Relaxed crystal structures

CaGa (Pm-3m), relaxed in r2SCAN:
{"group": "Pm-3m", "cell": {"a": 3.648}, "sites": [["Ca", "1a", 0, 0, 0], ["Ga", "1b", 0.5, 0.5, 0.5]]}

CaPb (Pm-3m), relaxed in r2SCAN:
{"group": "Pm-3m", "cell": {"a": 3.919}, "sites": [["Ca", "1a", 0, 0, 0], ["Pb", "1b", 0.5, 0.5, 0.5]]}

CaBi (Pm-3m), relaxed in r2SCAN:
{"group": "Pm-3m", "cell": {"a": 3.958}, "sites": [["Ca", "1a", 0, 0, 0], ["Bi", "1b", 0.5, 0.5, 0.5]]}

Ca4Bi3Sb (Pm-3m), relaxed in r2SCAN:
{"group": "Pm-3m", "cell": {"a": 6.48}, "sites": [["Sb", "1a", 0, 0, 0], ["Bi", "3c", 0, 0.5, 0.5], ["Ca", "1b", 0.5, 0.5, 0.5], ["Ca", "3d", 0.5, 0, 0]]}

CaBi (P63/mmc), no spin, relaxed in r2SCAN:
{"group": "P6_3/mmc", "cell": {"a": 5.009, "c": 12.618}, "sites": [["Ca", "2a", 0, 0, 0], ["Ca", "2c", "1/3", "2/3", 0.25], ["Bi", "4f", "1/3", "2/3", 0.6267]]}

CaMg (Pm-3m), relaxed in LDA:
{"group": "Pm-3m", "cell": {"a": 3.859}, "sites": [["Ca", "1a", 0, 0, 0], ["Mg", "1b", 0.5, 0.5, 0.5]]}

Ca3In (Pm-3m), relaxed in r2SCAN:
{"group": "Pm-3m", "cell": {"a": 5.091}, "sites": [["Ca", "3c", 0, 0.5, 0.5], ["In", "1a", 0, 0, 0]]}

CaCu (Pm-3m), relaxed in LDA:
{"group": "Pm-3m", "cell": {"a": 3.421}, "sites": [["Ca", "1a", 0, 0, 0], ["Cu", "1b", 0.5, 0.5, 0.5]]}

CaZn (Pm-3m), relaxed in LDA:
{"group": "Pm-3m", "cell": {"a": 3.543}, "sites": [["Ca", "1a", 0, 0, 0], ["Zn", "1b", 0.5, 0.5, 0.5]]}

CaAl (Pm-3m), relaxed in r2SCAN:
{"group": "Pm-3m", "cell": {"a": 3.711}, "sites": [["Ca", "1a", 0, 0, 0], ["Al", "1b", 0.5, 0.5, 0.5]]}

LiCa (Pm-3m), relaxed in LDA:
{"group": "Pm-3m", "cell": {"a": 3.863}, "sites": [["Ca", "1a", 0, 0, 0], ["Li", "1b", 0.5, 0.5, 0.5]]}

NaCa (Pm-3m), relaxed in r2SCAN:
{"group": "Pm-3m", "cell": {"a": 4.294}, "sites": [["Ca", "1a", 0, 0, 0], ["Na", "1b", 0.5, 0.5, 0.5]]}

Ca3YTe4 (Pm-3m), relaxed in LDA:
{"group": "Pm-3m", "cell": {"a": 6.136}, "sites": [["Y", "1a", 0, 0, 0], ["Ca", "3c", 0, 0.5, 0.5], ["Te", "1b", 0.5, 0.5, 0.5], ["Te", "3d", 0.5, 0, 0]]}

SrCa3Bi4 (Pm-3m), relaxed in r2SCAN:
{"group": "Pm-3m", "cell": {"a": 6.603}, "sites": [["Sr", "1a", 0, 0, 0], ["Ca", "3c", 0, 0.5, 0.5], ["Bi", "1b", 0.5, 0.5, 0.5], ["Bi", "3d", 0.5, 0, 0]]}
